Relaxed crystal structures

Eu2UP3 (Immm), relaxed in r2SCAN:
{"group": "Immm", "cell": {"a": 4.124, "b": 5.81, "c": 12.445}, "sites": [["Eu", "4i", 0, 0, 0.3311], ["U", "2a", 0, 0, 0], ["P", "2d", 0.5, 0, 0.5], ["P", "4j", 0.5, 0, 0.151]]}

Ca7UP2 (R-3m), relaxed in r2SCAN:
{"group": "R-3m", "cell": {"a": 3.996, "c": 79.168}, "sites": [["U", "3a", 0, 0, 0], ["P", "6c", 0, 0, 0.6875], ["Ca", "6c", 0, 0, 0.3748], ["Ca", "6c", 0, 0, 0.085], ["Ca", "6c", 0, 0, 0.7925], ["Ca", "3b", 0, 0, 0.5]]}

UTi6P (Pm-3), relaxed in r2SCAN:
{"group": "Pm-3", "cell": {"a": 5.049}, "sites": [["P", "1a", 0, 0, 0], ["U", "1b", 0.5, 0.5, 0.5], ["Ti", "6f", 0.2511, 0, 0.5]]}

Na15U2P3 (R-3m), relaxed in r2SCAN:
{"group": "R-3m", "cell": {"a": 3.966, "c": 156.797}, "sites": [["P", "3a", 0, 0, 0], ["U", "6c", 0, 0, 0.3444], ["P", "6c", 0, 0, 0.6875], ["Na", "6c", 0, 0, 0.0312], ["Na", "6c", 0, 0, 0.3858], ["Na", "6c", 0, 0, 0.7382], ["Na", "6c", 0, 0, 0.0905], ["Na", "6c", 0, 0, 0.4428], ["Na", "6c", 0, 0, 0.7952], ["Na", "6c", 0, 0, 0.1476], ["Na", "3b", 0, 0, 0.5]]}

Na13Ca2U2P3 (R-3m), relaxed in r2SCAN:
{"group": "R-3m", "cell": {"a": 3.945, "c": 157.809}, "sites": [["P", "3a", 0, 0, 0], ["U", "6c", 0, 0, 0.3441], ["P", "6c", 0, 0, 0.688], ["Ca", "6c", 0, 0, 0.0318], ["Na", "6c", 0, 0, 0.3861], ["Na", "6c", 0, 0, 0.7387], ["Na", "6c", 0, 0, 0.0909], ["Na", "6c", 0, 0, 0.4432], ["Na", "6c", 0, 0, 0.7955], ["Na", "6c", 0, 0, 0.1477], ["Na", "3b", 0, 0, 0.5]]}
